Relaxed point defects in BNH2C4 (R3m)

Each is one defect in a periodic cell, named by the atoms that it adds and removes. Nearby atoms may have rearranged, and its site needn't be the most stable one. Unless it was free, the lattice is the bulk crystal's, which may come from another functional.

One interstitial N atom (B16C64H32N17, charge -3), relaxed in r2SCAN+rVV10:
129
Lattice="-10.045 0 0 -5.0225 -8.6992 0 -5.0225 2.8997 9.9904" pbc="T T T"
N -11.348 -7.977 0.01
N -8.82 -7.966 0
B -12.813 -7.373 0.009
B -4.826 -7.37 0.004
B -10.113 -7.257 0.003
N -12.607 -5.797 0.008
N -5.033 -5.798 0.002
B -11.365 -5.09 0.002
B -3.796 -5.073 0.004
N -11.333 -3.613 0
N -6.306 -3.613 0
N -3.797 -3.607 0.004
B -5.052 -2.891 0.004
B -2.54 -2.891 0.002
B -10.071 -2.847 0
B -7.567 -2.848 0.002
N -10.078 -1.418 0.001
N -7.562 -1.418 0.008
N -5.045 -1.444 0.008
N -2.548 -1.445 0.002
B -6.315 -0.712 0.009
B -3.796 -0.716 0.002
B -1.278 -0.712 0.001
B -8.818 -0.45 0.007
N -13.845 -7.968 1.078
H -8.776 -6.552 2.621
H -11.321 -6.548 2.638
H -6.233 -6.549 2.639
H -12.56 -4.359 2.64
H -4.996 -4.359 2.64
H -10.052 -4.343 2.621
H -7.502 -4.344 2.621
H -11.291 -2.161 2.641
H -6.263 -2.163 2.641
H -3.755 -2.179 2.644
H -8.778 -2.141 2.64
H -5.022 -0.016 2.64
H -2.485 -0.015 2.64
H -13.803 -6.606 2.655
H -9.963 0.037 2.656
H -7.586 0.028 2.656
C -16.303 -6.535 3.742
C -11.295 -6.534 3.741
C -8.777 -6.535 3.725
C -15.051 -4.357 3.744
C -12.548 -4.357 3.743
C -10.037 -4.353 3.725
C -7.517 -4.353 3.726
C -13.799 -2.18 3.748
C -11.288 -2.176 3.744
C -8.777 -2.171 3.743
C -6.265 -2.176 3.745
C -12.54 -0.007 3.744
C -5.012 -0.008 3.744
C -13.8 -6.532 3.757
C -10.031 -0.004 3.759
C -7.524 -0.005 3.757
C -10.035 -7.255 4.225
C -7.52 -7.255 4.226
C -13.8 -5.083 4.241
C -11.291 -5.08 4.225
C -8.778 -5.079 4.203
C -6.264 -5.081 4.226
C -12.544 -2.905 4.234
C -10.033 -2.902 4.225
C -7.522 -2.903 4.225
C -5.011 -2.906 4.234
C -11.285 -0.727 4.242
C -6.27 -0.727 4.24
C -3.754 -0.728 4.234
C -15.053 -7.255 4.255
C -12.547 -7.255 4.252
C -8.778 -0.726 4.254
C -8.778 -5.078 5.747
C -16.316 -5.079 5.78
C -13.801 -5.077 5.796
C -11.285 -5.078 5.779
C -15.059 -2.903 5.789
C -12.543 -2.904 5.79
C -10.031 -2.906 5.78
C -7.525 -2.906 5.78
C -13.801 -0.727 5.79
C -11.29 -0.729 5.797
C -8.778 -0.732 5.804
C -6.266 -0.73 5.795
C -10.036 1.447 5.804
C -7.521 1.447 5.802
C -12.546 1.45 5.781
C -5.01 1.45 5.78
C -17.574 -5.799 6.26
C -15.061 -5.799 6.284
C -12.541 -5.799 6.282
C -10.029 -5.799 6.258
C -16.317 -3.63 6.274
C -13.802 -3.626 6.28
C -11.285 -3.629 6.274
C -8.779 -3.633 6.259
C -15.056 -1.453 6.282
C -12.547 -1.453 6.282
C -10.035 -1.458 6.286
C -7.523 -1.458 6.286
C -13.801 0.727 6.274
C -11.295 0.724 6.285
C -8.778 0.722 6.295
C -6.263 0.724 6.283
H -17.652 -5.754 7.362
H -15.075 -5.787 7.388
H -12.525 -5.788 7.386
H -9.949 -5.752 7.361
H -8.78 -3.728 7.362
H -16.332 -3.639 7.377
H -13.801 -3.621 7.384
H -11.268 -3.64 7.377
H -15.051 -1.457 7.386
H -12.551 -1.457 7.386
H -10.038 -1.48 7.39
H -7.518 -1.478 7.39
H -13.801 0.744 7.377
H -11.313 0.73 7.389
H -8.777 0.722 7.4
H -6.245 0.73 7.387
N -18.859 -5.061 8.929
N -11.314 -5.077 9.988
B -12.548 -4.359 9.988
N -15.102 -2.891 9.989
N -12.582 -2.892 9.984
B -13.841 -2.164 9.988
B -11.296 -2.19 9.988
N -13.843 -0.709 9.988

C in place of one H atom (B16C65H31N16, charge +1), loosely relaxed in r2SCAN+rVV10:
128
Lattice="-10.045 0 0 -5.0225 -8.6992 0 -5.0225 2.8997 9.9904" pbc="T T T"
C -10.058 0.086 2.376
H -13.808 -6.518 2.636
H -11.297 -6.528 2.634
H -8.788 -6.528 2.635
H -6.279 -6.522 2.638
H -10.043 -4.355 2.635
H -12.556 -4.35 2.636
H -7.531 -4.348 2.637
H -5.023 -4.349 2.639
H -11.306 -2.176 2.64
H -8.785 -2.168 2.644
H -6.279 -2.177 2.642
H -3.767 -2.177 2.641
H -7.544 -0.009 2.644
H -5.022 -0.006 2.638
H -2.503 -0.007 2.642
C -13.799 -6.516 3.743
C -11.295 -6.528 3.739
C -8.79 -6.528 3.74
C -6.287 -6.516 3.745
C -12.551 -4.354 3.74
C -10.043 -4.359 3.74
C -7.535 -4.354 3.742
C -5.021 -4.351 3.744
C -13.811 -2.178 3.745
C -11.302 -2.191 3.746
C -8.785 -2.189 3.75
C -6.277 -2.178 3.747
C -10.042 -0.021 3.714
C -5.021 -0.001 3.743
C -2.521 -0.002 3.749
C -7.522 -0.002 3.751
C -10.043 -7.253 4.233
C -7.536 -7.25 4.236
C -15.064 -7.19 4.244
C -12.549 -7.249 4.235
C -13.806 -5.068 4.236
C -11.299 -5.079 4.232
C -8.787 -5.079 4.233
C -6.279 -5.069 4.238
C -12.561 -2.911 4.238
C -10.044 -2.912 4.235
C -7.527 -2.909 4.241
C -5.021 -2.903 4.236
C -6.27 -0.73 4.241
C -3.771 -0.73 4.24
C -11.348 -0.761 4.253
C -8.74 -0.759 4.258
C -16.324 -5.075 5.79
C -13.808 -5.074 5.788
C -11.298 -5.078 5.785
C -8.79 -5.078 5.786
C -15.068 -2.901 5.79
C -12.557 -2.906 5.79
C -10.044 -2.905 5.789
C -7.531 -2.905 5.792
C -13.814 -0.727 5.792
C -11.295 -0.729 5.789
C -8.791 -0.728 5.792
C -6.274 -0.727 5.792
C -12.558 1.449 5.791
C -10.043 1.439 5.784
C -7.53 1.448 5.789
C -5.021 1.449 5.787
C -17.58 -5.801 6.276
C -15.066 -5.795 6.27
C -12.554 -5.8 6.274
C -10.044 -5.802 6.275
C -16.32 -3.627 6.284
C -13.814 -3.626 6.281
C -11.301 -3.629 6.275
C -8.788 -3.629 6.276
C -15.066 -1.453 6.286
C -12.563 -1.458 6.277
C -10.044 -1.458 6.278
C -7.525 -1.457 6.28
C -13.813 0.724 6.277
C -11.302 0.723 6.27
C -8.785 0.724 6.274
C -6.275 0.724 6.276
H -17.579 -5.802 7.38
H -15.063 -5.82 7.374
H -12.554 -5.802 7.378
H -10.045 -5.802 7.378
H -16.318 -3.628 7.388
H -13.816 -3.627 7.385
H -11.3 -3.63 7.378
H -8.789 -3.63 7.38
H -15.066 -1.454 7.389
H -12.546 -1.452 7.381
H -10.046 -1.452 7.381
H -7.537 -1.452 7.384
H -13.812 0.726 7.381
H -11.29 0.721 7.373
H -8.795 0.725 7.377
H -6.277 0.728 7.381
N -11.309 -5.067 9.842
N -18.832 -5.068 9.857
B -17.58 -4.345 9.928
B -12.56 -4.345 9.919
B -10.048 -4.35 9.887
N -15.07 1.452 9.9
B -13.815 2.182 9.908
B -6.28 2.183 9.901
N -16.325 -5.071 9.966
N -13.815 -5.071 9.961
B -15.07 -4.346 9.974
N -17.581 -2.895 9.964
N -15.07 -2.895 9.979
N -12.559 -2.895 9.958
N -10.048 -2.898 9.953
B -16.325 -2.171 9.979
B -13.814 -2.171 9.976
B -11.302 -2.172 9.965
B -8.792 -2.172 9.969
N -16.326 -0.72 9.978
N -13.814 -0.72 9.977
N -11.303 -0.721 9.982
N -8.792 -0.721 9.984
B -15.07 0.003 9.953
B -12.558 0.004 9.977
B -10.047 0.004 9.985
B -7.536 0.004 9.976
N -12.56 1.455 9.966
N -10.048 1.454 9.981
N -7.535 1.455 9.96
B -11.303 2.178 9.972
B -8.791 2.178 9.968

C in place of one H atom (B16C65H31N16, charge -3), loosely relaxed in r2SCAN+rVV10:
128
Lattice="-10.045 0 0 -5.0225 -8.6992 0 -5.0225 2.8997 9.9904" pbc="T T T"
N -6.318 -7.95 0.004
B -12.597 -7.262 0.036
B -10.054 -7.257 0.047
B -7.511 -7.261 0.041
B -11.322 -5.06 0.042
B -8.786 -5.061 0.044
B -10.053 -2.856 0.036
N -11.302 -7.973 0.105
N -8.806 -7.974 0.102
N -12.568 -5.783 0.094
N -7.541 -5.783 0.096
N -11.319 -3.62 0.098
N -8.789 -3.621 0.103
B -6.268 -5.086 0.248
B -3.792 -5.086 0.249
N -6.283 -3.617 0.214
N -3.778 -3.617 0.222
B -5.03 -2.893 0.234
N -5.03 -1.446 0.212
B -7.548 -2.87 0.252
B -2.514 -2.87 0.252
B -6.31 -0.726 0.252
B -3.75 -0.726 0.251
N -5.031 -5.797 0.451
N -7.546 -1.441 0.46
N -2.516 -1.442 0.457
B -5.029 -7.38 0.58
B -8.918 -0.651 0.589
B -1.143 -0.652 0.586
C -10.046 -0.003 1.886
H -13.795 -6.522 2.561
H -11.292 -6.526 2.578
H -8.79 -6.526 2.579
H -6.288 -6.523 2.562
H -12.549 -4.356 2.583
H -10.041 -4.358 2.578
H -7.534 -4.357 2.583
H -5.019 -4.352 2.587
H -11.293 -2.193 2.562
H -8.79 -2.195 2.562
H -6.274 -2.179 2.589
H -3.764 -2.178 2.588
H -7.516 0.006 2.561
H -5.018 0.001 2.583
H -2.52 0.006 2.561
C -10.042 -0.004 3.478
C -13.804 -6.523 3.66
C -11.295 -6.528 3.681
C -8.787 -6.528 3.682
C -6.279 -6.523 3.661
C -12.552 -4.354 3.684
C -10.041 -4.356 3.681
C -7.53 -4.355 3.685
C -5.019 -4.352 3.687
C -11.299 -2.186 3.661
C -8.783 -2.185 3.661
C -6.272 -2.181 3.689
C -3.764 -2.181 3.688
C -7.522 -0.003 3.66
C -5.018 -0.004 3.685
C -2.515 -0.002 3.66
C -15.064 -7.263 4.104
C -11.29 -0.723 4.104
C -8.795 -0.723 4.102
C -12.553 -7.253 4.161
C -10.042 -7.251 4.174
C -7.53 -7.253 4.162
C -13.807 -5.08 4.169
C -11.296 -5.079 4.174
C -8.787 -5.079 4.175
C -6.276 -5.081 4.169
C -12.55 -2.904 4.168
C -10.041 -2.904 4.161
C -7.534 -2.905 4.169
C -5.019 -2.904 4.18
C -6.275 -0.726 4.169
C -3.762 -0.726 4.169
C -16.321 -5.08 5.722
C -13.807 -5.08 5.722
C -11.297 -5.076 5.728
C -8.787 -5.077 5.729
C -15.065 -2.901 5.732
C -12.551 -2.901 5.722
C -10.042 -2.899 5.714
C -7.532 -2.901 5.722
C -13.807 -0.725 5.722
C -11.288 -0.722 5.672
C -8.796 -0.722 5.671
C -6.277 -0.726 5.722
C -12.552 1.446 5.715
C -10.042 1.436 5.673
C -7.533 1.446 5.714
C -5.02 1.448 5.728
C -15.065 -5.814 6.192
C -12.555 -5.805 6.215
C -10.043 -5.801 6.223
C -7.531 -5.804 6.215
C -13.809 -3.627 6.217
C -11.296 -3.623 6.215
C -8.789 -3.622 6.214
C -6.277 -3.628 6.218
C -12.543 -1.445 6.192
C -10.042 -1.442 6.178
C -7.543 -1.445 6.193
C -5.02 -1.449 6.218
C -11.291 0.718 6.177
C -8.795 0.718 6.177
C -6.279 0.723 6.214
C -3.762 0.724 6.215
H -17.582 -5.805 7.32
H -15.064 -5.846 7.297
H -12.547 -5.806 7.319
H -10.043 -5.801 7.327
H -16.327 -3.63 7.323
H -13.802 -3.63 7.322
H -11.292 -3.629 7.319
H -8.792 -3.629 7.319
H -15.064 -1.444 7.323
H -12.516 -1.432 7.298
H -10.042 -1.422 7.284
H -7.568 -1.431 7.298
H -13.81 0.729 7.32
H -11.272 0.708 7.284
H -8.812 0.708 7.283
H -6.276 0.729 7.318
N -18.813 -5.051 9.983
N -15.077 -2.892 9.96
N -15.076 1.421 9.981

C in place of one B atom (B15C65H32N16, charge -1), loosely relaxed in r2SCAN+rVV10:
128
Lattice="-10.045 0 0 -5.0225 -8.6992 0 -5.0225 2.8997 9.9904" pbc="T T T"
B -5.026 -7.245 0.005
N -5.028 -5.803 0.034
N -6.257 -3.607 0.043
N -3.794 -3.61 0.044
N -5.029 -1.484 0.039
N -7.536 -1.449 0.028
N -2.517 -1.446 0.033
B -8.784 -0.731 0.001
B -1.265 -0.73 0.003
C -5.023 -2.905 0.534
H -13.811 -6.517 2.624
H -11.299 -6.522 2.624
H -8.79 -6.522 2.624
H -6.278 -6.517 2.624
H -12.561 -4.344 2.624
H -10.045 -4.347 2.622
H -7.528 -4.343 2.623
H -5.021 -4.306 2.625
H -11.303 -2.174 2.622
H -8.786 -2.174 2.621
H -6.239 -2.194 2.622
H -3.805 -2.195 2.624
H -10.044 0.002 2.621
H -7.53 0.001 2.622
H -5.023 -0.004 2.624
H -2.514 0.001 2.622
C -13.811 -6.522 3.729
C -11.299 -6.523 3.73
C -8.788 -6.523 3.73
C -6.277 -6.521 3.729
C -12.556 -4.346 3.729
C -10.044 -4.348 3.728
C -7.531 -4.346 3.728
C -5.021 -4.346 3.729
C -11.3 -2.174 3.727
C -8.787 -2.174 3.727
C -6.274 -2.175 3.727
C -3.769 -2.175 3.728
C -10.043 0.001 3.727
C -7.532 0.001 3.727
C -5.022 -0.002 3.729
C -2.511 0 3.728
C -15.067 -7.248 4.215
C -12.556 -7.248 4.216
C -10.044 -7.249 4.216
C -7.532 -7.248 4.216
C -13.813 -5.071 4.218
C -11.301 -5.072 4.216
C -8.788 -5.071 4.216
C -6.276 -5.07 4.218
C -12.558 -2.895 4.217
C -10.044 -2.897 4.216
C -7.53 -2.895 4.217
C -5.022 -2.898 4.227
C -11.3 -0.723 4.215
C -8.788 -0.724 4.215
C -6.278 -0.727 4.217
C -3.766 -0.726 4.217
C -16.321 -5.076 5.773
C -13.809 -5.076 5.773
C -11.299 -5.075 5.772
C -8.787 -5.075 5.772
C -15.065 -2.901 5.777
C -12.554 -2.9 5.774
C -10.043 -2.899 5.772
C -7.532 -2.9 5.774
C -13.81 -0.726 5.773
C -11.298 -0.725 5.77
C -8.788 -0.724 5.77
C -6.276 -0.725 5.773
C -12.553 1.449 5.772
C -10.043 1.449 5.77
C -7.533 1.45 5.772
C -5.021 1.45 5.772
C -17.577 -5.799 6.261
C -15.066 -5.8 6.261
C -12.555 -5.799 6.261
C -10.044 -5.799 6.26
C -16.322 -3.625 6.263
C -13.81 -3.625 6.264
C -11.299 -3.624 6.261
C -8.789 -3.624 6.26
C -15.066 -1.45 6.263
C -12.554 -1.449 6.26
C -10.044 -1.448 6.26
C -7.533 -1.449 6.259
C -13.81 0.725 6.26
C -11.298 0.725 6.26
C -8.789 0.725 6.26
C -6.277 0.726 6.26
H -17.578 -5.803 7.366
H -15.066 -5.807 7.366
H -12.553 -5.803 7.367
H -10.043 -5.8 7.366
H -16.324 -3.629 7.368
H -13.807 -3.629 7.369
H -11.295 -3.624 7.366
H -8.79 -3.624 7.366
H -15.065 -1.446 7.368
H -12.546 -1.445 7.366
H -10.043 -1.443 7.365
H -7.54 -1.446 7.365
H -13.807 0.725 7.365
H -11.292 0.72 7.365
H -8.793 0.72 7.365
H -6.279 0.726 7.366
N -16.323 -5.078 9.936
N -13.818 -5.082 9.939
B -15.069 -4.355 9.932
B -17.58 -4.348 9.949
N -17.585 -2.892 9.937
N -15.069 -2.903 9.93
N -12.555 -2.892 9.941
B -16.327 -2.176 9.933
B -13.811 -2.177 9.936
N -16.333 -0.729 9.936
N -13.811 -0.729 9.938
B -15.071 -0.004 9.95
N -18.837 -5.076 9.98
N -11.305 -5.076 9.983
B -12.56 -4.348 9.953
B -11.291 -2.146 9.988
B -8.804 -2.148 9.985
B -12.533 -0.007 9.981
B -7.563 -0.004 9.983
N -15.07 1.449 9.976
B -11.283 2.154 9.982
B -8.816 2.151 9.988

C in place of one N atom (B16C65H32N15, charge -1), loosely relaxed in r2SCAN+rVV10:
128
Lattice="-10.045 0 0 -5.0225 -8.6992 0 -5.0225 2.8997 9.9904" pbc="T T T"
H -13.811 -6.524 2.621
H -11.292 -6.518 2.618
H -8.797 -6.518 2.619
H -6.279 -6.524 2.62
H -12.553 -4.351 2.62
H -10.045 -4.36 2.614
H -7.536 -4.351 2.62
H -5.022 -4.354 2.62
H -11.3 -2.176 2.622
H -8.789 -2.176 2.622
H -6.281 -2.173 2.624
H -3.763 -2.173 2.623
H -10.045 0 2.621
H -7.533 0.002 2.623
H -5.022 0.005 2.626
H -2.511 0.001 2.622
C -13.811 -6.526 3.726
C -11.3 -6.523 3.722
C -8.788 -6.523 3.723
C -6.277 -6.526 3.725
C -12.554 -4.352 3.724
C -10.045 -4.352 3.718
C -7.534 -4.353 3.724
C -5.022 -4.353 3.725
C -11.299 -2.176 3.727
C -8.79 -2.176 3.727
C -6.278 -2.177 3.729
C -3.765 -2.176 3.728
C -10.044 0 3.726
C -7.535 0.002 3.727
C -5.022 0.003 3.73
C -2.509 0.001 3.727
C -15.068 -7.249 4.215
C -12.555 -7.247 4.214
C -10.045 -7.244 4.214
C -7.534 -7.247 4.214
C -13.81 -5.075 4.213
C -11.298 -5.073 4.215
C -8.792 -5.073 4.215
C -6.279 -5.075 4.213
C -12.555 -2.903 4.213
C -10.045 -2.904 4.213
C -7.535 -2.902 4.213
C -5.021 -2.903 4.212
C -11.3 -0.726 4.214
C -8.789 -0.726 4.214
C -6.279 -0.724 4.212
C -3.765 -0.725 4.212
C -16.324 -5.069 5.768
C -13.815 -5.069 5.768
C -11.303 -5.071 5.77
C -8.789 -5.071 5.77
C -15.07 -2.895 5.767
C -12.559 -2.895 5.768
C -10.047 -2.896 5.769
C -7.533 -2.895 5.768
C -13.814 -0.72 5.768
C -11.302 -0.72 5.77
C -8.791 -0.72 5.769
C -6.279 -0.721 5.768
C -12.558 1.457 5.77
C -10.046 1.457 5.771
C -7.535 1.457 5.77
C -5.024 1.453 5.769
C -17.579 -5.793 6.259
C -15.07 -5.792 6.26
C -12.56 -5.793 6.258
C -10.047 -5.794 6.254
C -16.325 -3.62 6.259
C -13.815 -3.619 6.258
C -11.304 -3.62 6.255
C -8.79 -3.62 6.255
C -15.07 -1.445 6.258
C -12.559 -1.444 6.256
C -10.047 -1.446 6.256
C -7.536 -1.445 6.257
C -13.813 0.73 6.257
C -11.303 0.731 6.255
C -8.791 0.731 6.256
C -6.281 0.73 6.256
H -17.578 -5.793 7.363
H -15.069 -5.791 7.364
H -12.56 -5.793 7.363
H -10.047 -5.795 7.359
H -16.314 -3.613 7.363
H -13.824 -3.614 7.361
H -11.304 -3.62 7.36
H -8.789 -3.62 7.36
H -15.069 -1.459 7.362
H -12.561 -1.446 7.361
H -10.046 -1.446 7.361
H -7.532 -1.447 7.361
H -13.813 0.728 7.361
H -11.302 0.73 7.36
H -8.791 0.73 7.36
H -6.28 0.728 7.361
N -18.836 -5.091 9.976
N -16.334 -5.109 9.966
N -13.797 -5.108 9.966
N -11.292 -5.092 9.976
B -17.574 -4.361 9.969
B -15.065 -4.372 9.962
B -12.554 -4.363 9.969
B -10.041 -4.364 9.975
N -17.606 -2.912 9.968
C -15.063 -2.908 9.955
N -12.525 -2.914 9.968
N -10.044 -2.914 9.977
B -16.333 -2.182 9.963
B -13.795 -2.181 9.962
B -11.294 -2.191 9.975
B -8.792 -2.191 9.975
N -16.337 -0.715 9.969
N -13.794 -0.714 9.97
N -11.293 -0.735 9.976
N -8.793 -0.735 9.976
B -15.065 -0.02 9.972
B -12.553 -0.008 9.975
B -10.042 -0.009 9.976
B -7.532 -0.008 9.976
N -15.065 1.439 9.975
N -12.555 1.437 9.976
N -10.042 1.437 9.975
N -7.531 1.438 9.976
B -13.81 2.16 9.975
B -11.304 2.161 9.972
B -8.781 2.163 9.972
B -6.274 2.16 9.975

H in place of one C atom (B16C63H33N16, charge +1), loosely relaxed in r2SCAN+rVV10:
128
Lattice="-10.045 0 0 -5.0225 -8.6992 0 -5.0225 2.8997 9.9904" pbc="T T T"
N -10.044 -5.806 0.001
N -11.299 -3.63 0
H -13.824 -6.53 2.632
H -6.306 -6.528 2.642
H -12.542 -4.355 2.621
H -7.565 -4.37 2.639
H -5.04 -4.357 2.619
H -11.299 -2.169 2.635
H -8.81 -2.174 2.626
H -6.281 -2.182 2.605
H -3.767 -2.16 2.619
H -10.064 0.008 2.632
H -7.555 0.011 2.621
H -5.021 0.005 2.62
H -2.521 0.026 2.641
H -11.303 -6.509 2.654
H -8.813 -6.493 2.684
H -10.043 -4.366 2.665
C -13.824 -6.528 3.737
C -6.295 -6.523 3.748
C -12.583 -4.334 3.723
C -7.545 -4.35 3.744
C -5.036 -4.349 3.724
C -11.304 -2.168 3.74
C -8.796 -2.171 3.731
C -6.284 -2.177 3.71
C -3.776 -2.166 3.723
C -10.058 0.004 3.738
C -7.546 -0.002 3.727
C -5.032 -0.003 3.725
C -2.522 0.011 3.747
C -11.313 -6.532 3.758
C -8.806 -6.517 3.791
C -10.045 -4.342 3.77
C -12.57 -7.252 4.228
C -10.062 -7.263 4.25
C -15.081 -7.246 4.23
C -13.821 -5.074 4.217
C -6.285 -5.073 4.229
C -12.563 -2.894 4.219
C -10.05 -2.893 4.235
C -7.536 -2.895 4.211
C -5.027 -2.899 4.208
C -11.313 -0.718 4.23
C -8.802 -0.721 4.219
C -6.289 -0.732 4.204
C -3.774 -0.721 4.224
C -7.547 -7.242 4.252
C -11.295 -5.08 4.25
C -8.798 -5.063 4.278
C -11.502 -4.967 5.706
C -16.311 -5.065 5.781
C -13.836 -5.061 5.762
C -8.703 -4.976 5.819
C -15.07 -2.901 5.762
C -12.583 -2.89 5.764
C -10.031 -2.887 5.785
C -7.515 -2.872 5.762
C -6.296 -0.761 5.757
C -13.819 -0.739 5.779
C -11.307 -0.723 5.785
C -8.793 -0.728 5.775
C -5.076 1.32 5.782
C -10.055 1.447 5.785
C -7.542 1.421 5.778
C -12.573 1.456 5.804
H -10.251 -6.414 6.215
C -17.554 -5.788 6.301
C -15.06 -5.806 6.275
C -12.527 -5.825 6.284
H -9.567 -5.341 6.332
C -16.314 -3.616 6.262
C -13.814 -3.627 6.264
C -11.271 -3.648 6.286
C -8.738 -3.562 6.278
C -15.073 -1.463 6.259
C -12.554 -1.454 6.275
C -7.532 -1.454 6.251
C -10.051 -1.443 6.275
C -6.308 0.646 6.264
C -13.823 0.708 6.291
C -11.311 0.726 6.283
C -8.801 0.72 6.271
H -17.529 -5.788 7.404
H -15.052 -5.794 7.379
H -12.542 -5.777 7.384
H -11.322 -3.664 7.386
H -16.316 -3.606 7.367
H -13.823 -3.625 7.368
H -8.727 -3.534 7.382
H -15.087 -1.467 7.364
H -12.561 -1.467 7.38
H -7.521 -1.456 7.358
H -10.045 -1.44 7.38
H -6.31 0.632 7.369
H -13.827 0.695 7.396
H -11.301 0.719 7.389
H -8.797 0.714 7.377
N -18.833 -5.083 9.965
N -16.321 -5.081 9.985
N -13.811 -5.083 9.976
N -11.3 -5.082 9.957
B -17.577 -4.358 9.98
B -15.066 -4.356 9.986
B -12.555 -4.358 9.975
B -10.042 -4.358 9.967
N -17.577 -2.908 9.989
N -12.554 -2.907 9.977
N -10.042 -2.908 9.975
B -16.322 -2.181 9.989
B -13.81 -2.183 9.987
B -11.297 -2.182 9.981
B -8.786 -2.182 9.983
N -13.808 -0.733 9.987
N -11.298 -0.733 9.987
N -8.788 -0.732 9.989
B -15.063 -0.009 9.981
B -12.552 -0.008 9.986
B -10.043 -0.006 9.987
B -7.532 -0.008 9.983
N -15.066 1.442 9.966
N -12.555 1.442 9.981
N -10.044 1.444 9.986
N -7.531 1.442 9.974
B -13.81 2.166 9.97
B -11.299 2.167 9.984
B -8.787 2.166 9.981
B -6.275 2.167 9.967

H in place of one C atom (B16C63H33N16, charge +3), loosely relaxed in r2SCAN+rVV10:
128
Lattice="-10.045 0 0 -5.0225 -8.6992 0 -5.0225 2.8997 9.9904" pbc="T T T"
N -5.019 -5.806 0
N -3.764 -3.629 0.008
N -5.02 -1.453 0
N -2.505 -1.452 0
H -13.814 -6.554 2.604
H -6.278 -6.562 2.607
H -11.305 -6.526 2.614
H -8.785 -6.525 2.614
H -12.57 -4.341 2.61
H -10.044 -4.343 2.614
H -7.524 -4.348 2.61
H -5.015 -4.328 2.594
H -11.276 -2.158 2.603
H -8.799 -2.175 2.615
H -3.788 -2.195 2.596
H -6.332 -2.142 2.581
H -10.04 -0.002 2.619
H -7.539 0.01 2.615
H -5.019 -0.008 2.609
H -2.477 0.02 2.607
C -15.064 -4.628 3.647
C -13.577 -2.043 3.649
C -16.317 -6.571 3.708
C -13.826 -6.566 3.705
C -11.3 -6.523 3.719
C -8.79 -6.523 3.718
C -7.533 -4.351 3.713
C -12.558 -4.349 3.713
C -10.045 -4.35 3.719
C -8.803 -2.166 3.717
C -11.272 -2.141 3.704
C -6.356 -2.128 3.682
C -12.513 0.019 3.708
C -10.035 -0.005 3.723
C -7.546 0.009 3.717
C -5.021 0.001 3.712
H -5.393 -2.681 4.001
C -15.065 -7.259 4.225
C -10.042 -7.251 4.213
C -12.544 -7.241 4.225
C -7.544 -7.242 4.225
C -11.3 -5.074 4.214
C -8.786 -5.076 4.214
C -6.27 -5.053 4.234
C -13.811 -5.041 4.241
C -12.586 -2.917 4.242
C -10.046 -2.914 4.227
C -7.526 -2.906 4.224
C -11.291 -0.722 4.225
C -8.783 -0.729 4.222
C -6.27 -0.726 4.224
C -3.779 -0.742 4.232
C -16.309 -5.086 5.789
C -13.82 -5.086 5.79
C -11.3 -5.075 5.77
C -8.788 -5.076 5.769
C -12.55 -2.887 5.791
C -10.043 -2.9 5.774
C -7.54 -2.887 5.775
C -13.794 -0.73 5.788
C -11.291 -0.722 5.779
C -8.79 -0.724 5.774
C -6.292 -0.725 5.774
C -12.554 1.449 5.774
C -10.041 1.441 5.779
C -7.533 1.45 5.774
C -5.02 1.45 5.768
C -15.07 -2.896 6.222
C -17.581 -5.801 6.264
C -15.066 -5.812 6.276
C -12.55 -5.802 6.267
C -10.043 -5.8 6.261
C -16.341 -3.635 6.307
C -13.792 -3.636 6.298
C -11.294 -3.628 6.267
C -8.79 -3.629 6.263
C -10.04 -1.452 6.265
C -15.066 -1.426 6.306
C -12.544 -1.445 6.275
C -7.536 -1.447 6.266
C -13.811 0.729 6.263
C -11.299 0.725 6.266
C -8.785 0.723 6.265
C -6.274 0.729 6.261
H -17.578 -5.805 7.368
H -15.063 -5.823 7.379
H -12.549 -5.804 7.371
H -10.043 -5.801 7.366
H -16.48 -3.688 7.414
H -13.69 -3.697 7.413
H -11.292 -3.628 7.371
H -8.789 -3.626 7.367
H -10.038 -1.452 7.369
H -12.534 -1.44 7.378
H -7.543 -1.443 7.37
H -15.09 -1.279 7.413
H -13.808 0.728 7.367
H -11.3 0.725 7.37
H -8.783 0.72 7.369
H -6.276 0.726 7.366
N -15.064 -2.903 9.935
N -18.829 -5.076 9.987
N -16.318 -5.079 9.962
N -13.809 -5.08 9.961
N -11.3 -5.077 9.985
B -17.574 -4.355 9.974
B -15.063 -4.354 9.958
B -12.553 -4.353 9.97
B -10.041 -4.358 9.983
N -17.576 -2.903 9.967
N -12.552 -2.902 9.961
B -16.32 -2.179 9.962
B -13.807 -2.178 9.959
B -11.295 -2.179 9.975
B -8.787 -2.18 9.979
N -16.321 -0.728 9.968
N -13.807 -0.729 9.964
N -11.296 -0.729 9.988
B -15.063 -0.005 9.975
B -12.551 -0.003 9.976
B -10.041 -0.003 9.984
B -7.53 -0.002 9.98
N -15.063 1.443 9.988
N -12.555 1.447 9.984
B -13.81 2.173 9.984
B -11.3 2.169 9.976
B -8.784 2.168 9.976
B -6.27 2.172 9.984
